Relaxed structures from a DFT study of adsorbed atomic Cl on the (110) surface of Mo (Im-3m); unreconstructed, with the step along [1-11], on the vicinal (5 4 -1) surface with terraces 11.5 Å wide, one Cl per 8.1 Å of step

They can include metastable forms, forms that only their symmetry keeps from distorting, and reference structures, such as a clean host or a free molecule. Many lattices were held, and may come from another functional.

A slab (1 Cl and 69 Mo atoms), relaxed in PBEsol with the first 33 atoms held:
70
Lattice="8.1268 0 0 0 11.7039 0 0 0 24.6" pbc="T T F"
Mo 0.903 7.524 5.491
Mo 3.612 7.524 5.491
Mo 6.321 7.524 5.491
Mo 1.806 10.032 5.973
Mo 4.515 10.032 5.973
Mo 7.224 10.032 5.973
Mo 0 0.836 6.456
Mo 2.709 0.836 6.456
Mo 5.418 0.836 6.456
Mo 0.903 3.344 6.939
Mo 3.612 3.344 6.939
Mo 6.321 3.344 6.939
Mo 1.806 5.852 7.421
Mo 4.515 5.852 7.421
Mo 7.224 5.852 7.421
Mo 0 8.36 7.904
Mo 2.709 8.36 7.904
Mo 5.418 8.36 7.904
Mo 0.903 10.868 8.387
Mo 3.612 10.868 8.387
Mo 6.321 10.868 8.387
Mo 1.806 1.672 8.869
Mo 4.515 1.672 8.869
Mo 7.224 1.672 8.869
Mo 0 4.18 9.352
Mo 2.709 4.18 9.352
Mo 5.418 4.18 9.352
Mo 0.903 6.688 9.835
Mo 3.612 6.688 9.835
Mo 6.321 6.688 9.835
Mo 1.806 9.196 10.317
Mo 4.515 9.196 10.317
Mo 7.224 9.196 10.317
Mo 2.705 0.003 10.791
Mo 5.42 0.006 10.79
Mo 8.125 0.007 10.791
Mo 0.882 2.53 11.262
Mo 3.591 2.526 11.259
Mo 6.3 2.527 11.259
Mo 1.763 5.044 11.786
Mo 4.472 5.05 11.788
Mo 7.191 5.052 11.79
Mo 2.668 7.54 12.282
Mo 8.09 7.549 12.286
Mo 5.385 7.551 12.273
Mo 0.884 10.03 12.744
Mo 3.602 10.037 12.716
Mo 6.294 10.044 12.717
Mo 1.806 0.839 13.198
Mo 4.51 0.837 13.203
Mo 7.225 0.834 13.207
Mo 5.377 3.343 13.677
Mo 2.665 3.359 13.688
Mo 8.087 3.358 13.693
Mo 3.603 5.875 14.207
Mo 6.281 5.851 14.21
Mo 0.885 5.867 14.268
Mo 7.214 8.339 14.619
Mo 4.544 8.371 14.585
Mo 1.883 8.453 14.613
Mo 5.404 10.877 15.038
Mo 8.114 10.914 15.037
Mo 2.694 10.9 15.053
Mo 0.934 1.672 15.514
Mo 3.629 1.674 15.509
Mo 6.336 1.676 15.505
Mo 1.802 4.06 15.94
Mo 4.5 4.092 15.916
Mo 7.186 4.067 15.926
Cl 0.59 7.375 16.373

A slab (1 Cl and 69 Mo atoms), relaxed in PBEsol with the first 33 atoms held:
70
Lattice="8.1268 0 0 0 11.7039 0 0 0 24.6" pbc="T T F"
Mo 0.903 7.524 5.491
Mo 3.612 7.524 5.491
Mo 6.321 7.524 5.491
Mo 1.806 10.032 5.973
Mo 4.515 10.032 5.973
Mo 7.224 10.032 5.973
Mo 0 0.836 6.456
Mo 2.709 0.836 6.456
Mo 5.418 0.836 6.456
Mo 0.903 3.344 6.939
Mo 3.612 3.344 6.939
Mo 6.321 3.344 6.939
Mo 1.806 5.852 7.421
Mo 4.515 5.852 7.421
Mo 7.224 5.852 7.421
Mo 0 8.36 7.904
Mo 2.709 8.36 7.904
Mo 5.418 8.36 7.904
Mo 0.903 10.868 8.387
Mo 3.612 10.868 8.387
Mo 6.321 10.868 8.387
Mo 1.806 1.672 8.869
Mo 4.515 1.672 8.869
Mo 7.224 1.672 8.869
Mo 0 4.18 9.352
Mo 2.709 4.18 9.352
Mo 5.418 4.18 9.352
Mo 0.903 6.688 9.835
Mo 3.612 6.688 9.835
Mo 6.321 6.688 9.835
Mo 1.806 9.196 10.317
Mo 4.515 9.196 10.317
Mo 7.224 9.196 10.317
Mo 0 0.006 10.797
Mo 2.706 0.004 10.792
Mo 5.413 0.007 10.798
Mo 0.885 2.525 11.267
Mo 3.593 2.526 11.267
Mo 6.304 2.528 11.262
Mo 1.767 5.047 11.79
Mo 4.477 5.047 11.783
Mo 7.185 5.052 11.783
Mo 2.672 7.548 12.27
Mo 5.379 7.548 12.273
Mo 8.09 7.545 12.267
Mo 0.888 10.04 12.73
Mo 3.599 10.038 12.735
Mo 6.308 10.037 12.733
Mo 1.811 0.837 13.227
Mo 4.53 0.833 13.196
Mo 7.226 0.848 13.214
Mo 2.679 3.351 13.69
Mo 5.389 3.359 13.689
Mo 8.108 3.358 13.706
Mo 0.904 5.914 14.215
Mo 3.599 5.879 14.221
Mo 6.313 5.886 14.215
Mo 1.817 8.377 14.581
Mo 4.533 8.372 14.579
Mo 7.24 8.375 14.578
Mo 2.695 10.881 15.037
Mo 5.406 10.906 15.04
Mo 8.124 10.899 15.056
Mo 3.645 1.691 15.535
Mo 6.335 1.691 15.525
Mo 0.865 1.619 15.571
Mo 1.828 4.099 15.913
Mo 7.236 4.134 15.92
Mo 4.59 4.164 15.915
Cl 2.186 2.174 17.589

A slab (1 Cl and 69 Mo atoms), relaxed in PBEsol with the first 33 atoms held:
70
Lattice="8.1268 0 0 0 11.7039 0 0 0 24.6" pbc="T T F"
Mo 0.903 7.524 5.491
Mo 3.612 7.524 5.491
Mo 6.321 7.524 5.491
Mo 1.806 10.032 5.973
Mo 4.515 10.032 5.973
Mo 7.224 10.032 5.973
Mo 0 0.836 6.456
Mo 2.709 0.836 6.456
Mo 5.418 0.836 6.456
Mo 0.903 3.344 6.939
Mo 3.612 3.344 6.939
Mo 6.321 3.344 6.939
Mo 1.806 5.852 7.421
Mo 4.515 5.852 7.421
Mo 7.224 5.852 7.421
Mo 0 8.36 7.904
Mo 2.709 8.36 7.904
Mo 5.418 8.36 7.904
Mo 0.903 10.868 8.387
Mo 3.612 10.868 8.387
Mo 6.321 10.868 8.387
Mo 1.806 1.672 8.869
Mo 4.515 1.672 8.869
Mo 7.224 1.672 8.869
Mo 0 4.18 9.352
Mo 2.709 4.18 9.352
Mo 5.418 4.18 9.352
Mo 0.903 6.688 9.835
Mo 3.612 6.688 9.835
Mo 6.321 6.688 9.835
Mo 1.806 9.196 10.317
Mo 4.515 9.196 10.317
Mo 7.224 9.196 10.317
Mo 2.704 0.007 10.795
Mo 5.415 0.007 10.796
Mo 8.122 0.003 10.794
Mo 0.877 2.524 11.268
Mo 3.588 2.528 11.26
Mo 6.3 2.525 11.262
Mo 1.766 5.047 11.791
Mo 7.187 5.049 11.795
Mo 4.478 5.051 11.786
Mo 2.668 7.543 12.272
Mo 5.384 7.548 12.266
Mo 8.088 7.544 12.271
Mo 0.888 10.037 12.729
Mo 3.596 10.038 12.733
Mo 6.305 10.037 12.734
Mo 1.798 0.822 13.201
Mo 4.508 0.838 13.208
Mo 7.22 0.838 13.217
Mo 2.679 3.346 13.688
Mo 5.386 3.368 13.683
Mo 8.101 3.354 13.702
Mo 0.904 5.864 14.235
Mo 3.61 5.886 14.214
Mo 6.309 5.893 14.228
Mo 1.821 8.369 14.572
Mo 4.533 8.38 14.582
Mo 7.237 8.375 14.58
Mo 2.685 10.897 15.045
Mo 5.397 10.882 15.057
Mo 8.105 10.897 15.059
Mo 6.289 1.642 15.498
Mo 3.615 1.672 15.493
Mo 0.879 1.658 15.55
Mo 4.53 4.114 15.928
Mo 7.192 4.065 15.938
Mo 1.92 4.17 15.938
Cl 0.596 3.112 17.72

A slab (1 Cl and 69 Mo atoms), relaxed in PBEsol with the first 33 atoms held:
70
Lattice="8.1268 0 0 0 11.7039 0 0 0 24.6" pbc="T T F"
Mo 0.903 7.524 5.491
Mo 3.612 7.524 5.491
Mo 6.321 7.524 5.491
Mo 1.806 10.032 5.973
Mo 4.515 10.032 5.973
Mo 7.224 10.032 5.973
Mo 0 0.836 6.456
Mo 2.709 0.836 6.456
Mo 5.418 0.836 6.456
Mo 0.903 3.344 6.939
Mo 3.612 3.344 6.939
Mo 6.321 3.344 6.939
Mo 1.806 5.852 7.421
Mo 4.515 5.852 7.421
Mo 7.224 5.852 7.421
Mo 0 8.36 7.904
Mo 2.709 8.36 7.904
Mo 5.418 8.36 7.904
Mo 0.903 10.868 8.387
Mo 3.612 10.868 8.387
Mo 6.321 10.868 8.387
Mo 1.806 1.672 8.869
Mo 4.515 1.672 8.869
Mo 7.224 1.672 8.869
Mo 0 4.18 9.352
Mo 2.709 4.18 9.352
Mo 5.418 4.18 9.352
Mo 0.903 6.688 9.835
Mo 3.612 6.688 9.835
Mo 6.321 6.688 9.835
Mo 1.806 9.196 10.317
Mo 4.515 9.196 10.317
Mo 7.224 9.196 10.317
Mo 2.706 0.006 10.798
Mo 5.413 0.007 10.795
Mo 8.123 0.009 10.799
Mo 0.883 2.529 11.269
Mo 3.58 2.527 11.261
Mo 6.29 2.532 11.271
Mo 1.769 5.05 11.795
Mo 4.48 5.053 11.789
Mo 7.193 5.057 11.784
Mo 2.67 7.546 12.274
Mo 5.381 7.545 12.271
Mo 8.09 7.549 12.271
Mo 0.893 10.04 12.735
Mo 3.598 10.04 12.733
Mo 6.308 10.044 12.738
Mo 1.799 0.845 13.218
Mo 4.509 0.845 13.216
Mo 7.224 0.835 13.213
Mo 5.417 3.349 13.648
Mo 2.696 3.367 13.712
Mo 8.097 3.365 13.687
Mo 0.907 5.863 14.236
Mo 3.627 5.859 14.215
Mo 6.31 5.863 14.226
Mo 1.828 8.375 14.574
Mo 4.541 8.375 14.57
Mo 7.246 8.377 14.576
Mo 2.691 10.888 15.047
Mo 5.406 10.895 15.052
Mo 8.11 10.891 15.058
Mo 0.922 1.696 15.507
Mo 3.632 1.691 15.492
Mo 6.318 1.7 15.499
Mo 7.186 4.116 15.935
Mo 1.762 4.119 15.984
Mo 4.543 4.154 16.01
Cl 3.137 4.688 17.902

A slab (1 Cl and 69 Mo atoms), relaxed in PBEsol with the first 33 atoms held:
70
Lattice="8.1268 0 0 0 11.7039 0 0 0 24.6" pbc="T T F"
Mo 0.903 7.524 5.491
Mo 3.612 7.524 5.491
Mo 6.321 7.524 5.491
Mo 1.806 10.032 5.973
Mo 4.515 10.032 5.973
Mo 7.224 10.032 5.973
Mo 0 0.836 6.456
Mo 2.709 0.836 6.456
Mo 5.418 0.836 6.456
Mo 0.903 3.344 6.939
Mo 3.612 3.344 6.939
Mo 6.321 3.344 6.939
Mo 1.806 5.852 7.421
Mo 4.515 5.852 7.421
Mo 7.224 5.852 7.421
Mo 0 8.36 7.904
Mo 2.709 8.36 7.904
Mo 5.418 8.36 7.904
Mo 0.903 10.868 8.387
Mo 3.612 10.868 8.387
Mo 6.321 10.868 8.387
Mo 1.806 1.672 8.869
Mo 4.515 1.672 8.869
Mo 7.224 1.672 8.869
Mo 0 4.18 9.352
Mo 2.709 4.18 9.352
Mo 5.418 4.18 9.352
Mo 0.903 6.688 9.835
Mo 3.612 6.688 9.835
Mo 6.321 6.688 9.835
Mo 1.806 9.196 10.317
Mo 4.515 9.196 10.317
Mo 7.224 9.196 10.317
Mo 0.002 0.002 10.805
Mo 2.707 0.001 10.802
Mo 5.419 0.003 10.796
Mo 0.883 2.52 11.266
Mo 3.591 2.522 11.263
Mo 6.298 2.522 11.259
Mo 1.77 5.045 11.787
Mo 4.475 5.043 11.786
Mo 7.187 5.041 11.785
Mo 2.674 7.538 12.277
Mo 5.383 7.535 12.27
Mo 8.09 7.541 12.267
Mo 3.617 10.023 12.72
Mo 6.31 10.031 12.726
Mo 0.902 10.03 12.751
Mo 1.806 0.83 13.224
Mo 4.514 0.824 13.208
Mo 7.235 0.833 13.229
Mo 2.671 3.35 13.694
Mo 5.386 3.35 13.689
Mo 8.095 3.366 13.681
Mo 0.901 5.873 14.218
Mo 3.613 5.869 14.22
Mo 6.321 5.863 14.217
Mo 1.815 8.354 14.568
Mo 4.534 8.377 14.57
Mo 7.242 8.362 14.578
Mo 8.047 10.829 15.08
Mo 2.718 10.908 15.091
Mo 5.399 10.892 15.067
Mo 3.69 1.703 15.519
Mo 6.341 1.659 15.502
Mo 0.977 1.674 15.572
Mo 1.796 4.094 15.925
Mo 4.536 4.105 15.922
Mo 7.238 4.093 15.918
Cl 1.229 11.373 17.086

A slab (1 Cl and 69 Mo atoms), relaxed in PBEsol with the first 33 atoms held:
70
Lattice="8.1268 0 0 0 11.7039 0 0 0 24.6" pbc="T T F"
Mo 0.903 7.524 5.491
Mo 3.612 7.524 5.491
Mo 6.321 7.524 5.491
Mo 1.806 10.032 5.973
Mo 4.515 10.032 5.973
Mo 7.224 10.032 5.973
Mo 0 0.836 6.456
Mo 2.709 0.836 6.456
Mo 5.418 0.836 6.456
Mo 0.903 3.344 6.939
Mo 3.612 3.344 6.939
Mo 6.321 3.344 6.939
Mo 1.806 5.852 7.421
Mo 4.515 5.852 7.421
Mo 7.224 5.852 7.421
Mo 0 8.36 7.904
Mo 2.709 8.36 7.904
Mo 5.418 8.36 7.904
Mo 0.903 10.868 8.387
Mo 3.612 10.868 8.387
Mo 6.321 10.868 8.387
Mo 1.806 1.672 8.869
Mo 4.515 1.672 8.869
Mo 7.224 1.672 8.869
Mo 0 4.18 9.352
Mo 2.709 4.18 9.352
Mo 5.418 4.18 9.352
Mo 0.903 6.688 9.835
Mo 3.612 6.688 9.835
Mo 6.321 6.688 9.835
Mo 1.806 9.196 10.317
Mo 4.515 9.196 10.317
Mo 7.224 9.196 10.317
Mo 2.702 -0.001 10.801
Mo 5.409 0.001 10.792
Mo 8.122 0.003 10.799
Mo 0.879 2.526 11.258
Mo 3.585 2.522 11.262
Mo 6.3 2.524 11.259
Mo 1.764 5.047 11.783
Mo 4.474 5.045 11.788
Mo 7.184 5.047 11.784
Mo 2.673 7.528 12.251
Mo 5.376 7.545 12.272
Mo 8.09 7.547 12.273
Mo 0.886 10.036 12.742
Mo 3.583 10.025 12.75
Mo 6.307 10.045 12.735
Mo 1.788 0.831 13.231
Mo 4.501 0.835 13.205
Mo 7.194 0.852 13.194
Mo 2.669 3.358 13.686
Mo 5.373 3.357 13.687
Mo 8.086 3.352 13.693
Mo 0.893 5.885 14.212
Mo 3.597 5.882 14.213
Mo 6.314 5.868 14.219
Mo 7.189 8.345 14.566
Mo 1.784 8.353 14.617
Mo 4.525 8.378 14.569
Mo 2.744 10.925 15.102
Mo 5.409 10.888 15.061
Mo 8.091 10.863 15.093
Mo 6.327 1.649 15.502
Mo 0.923 1.699 15.504
Mo 3.614 1.67 15.517
Mo 1.807 4.12 15.918
Mo 4.511 4.114 15.911
Mo 7.213 4.098 15.914
Cl 1.424 9.673 16.765
